Relaxed crystal structures

TbNbO4 (Cmcm), relaxed in r2SCAN:
{"group": "Cmcm", "cell": {"a": 6.139, "b": 8.967, "c": 7.151}, "sites": [["Tb", "4a", 0, 0, 0], ["Nb", "4c", 0, 0.3647, 0.25], ["O", "8g", 0.2624, 0.4773, 0.25], ["O", "8f", 0, 0.248, 0.0443]]}

TbNbO4 (P2/c), relaxed in r2SCAN:
{"group": "P2/c", "cell": {"a": 5.687, "b": 5.751, "c": 6.061, "beta": 115.61}, "sites": [["Tb", "2f", 0.5, 0.6353, 0.25], ["Nb", "2e", 0, 0.1289, 0.25], ["O", "4g", 0.1777, 0.1095, 0.64], ["O", "4g", 0.7235, 0.6492, 0.6656]]}

TbNbO4 (C2/m), relaxed in r2SCAN:
{"group": "C2/m", "cell": {"a": 13.523, "b": 3.977, "c": 7.165, "beta": 106.17}, "sites": [["Tb", "4i", 0.1952, 0, 0.2847], ["Nb", "4i", 0.097, 0, 0.7034], ["O", "4i", 0.1326, 0, 0.9671], ["O", "4i", 0.2389, 0, 0.6388], ["O", "4i", 0.0486, 0, 0.3688], ["O", "4i", 0.3787, 0, 0.3122]]}

TbNbO4 (C2/m), relaxed in r2SCAN:
{"group": "I2/m", "cell": {"a": 12.438, "b": 3.435, "c": 8.15, "beta": 113.31}, "sites": [["Tb", "4i", 0.3486, 0, 0.199], ["Nb", "4i", 0.8799, 0, 0.3158], ["O", "4i", 0.1603, 0, 0.1469], ["O", "4i", 0.5789, 0, 0.2627], ["O", "4i", 0.7256, 0, 0.1216], ["O", "4i", 0.9294, 0, 0.5703]]}

ScNbO4 (C2/m), relaxed in r2SCAN:
{"group": "I2/m", "cell": {"a": 11.007, "b": 3.137, "c": 10.531, "beta": 93.38}, "sites": [["Sc", "4i", 0.3427, 0, 0.1807], ["Nb", "4i", 0.8441, 0, 0.3548], ["O", "4i", 0.1601, 0, 0.2058], ["O", "4i", 0.5461, 0, 0.1685], ["O", "4i", 0.7764, 0, 0.1596], ["O", "4i", 0.8479, 0, 0.5279]]}

TbNbO4 (C2/m), relaxed in r2SCAN:
{"group": "C2/m", "cell": {"a": 13.452, "b": 3.961, "c": 7.246, "beta": 106.47}, "sites": [["Tb", "4i", 0.101, 0, 0.7222], ["Nb", "4i", 0.1894, 0, 0.2934], ["O", "4i", 0.1217, 0, 0.0437], ["O", "4i", 0.2769, 0, 0.6441], ["O", "4i", 0.0708, 0, 0.3923], ["O", "4i", 0.333, 0, 0.2657]]}

TbNbO4 (Imm2), relaxed in r2SCAN:
{"group": "Imm2", "cell": {"a": 4.02, "b": 6.606, "c": 10.003}, "sites": [["Tb", "2a", 0, 0, 0], ["Nb", "2b", 0, 0.5, 0.7768], ["O", "2b", 0, 0.5, 0.5794], ["O", "2a", 0, 0, 0.2383], ["O", "4d", 0, 0.2689, 0.877]]}
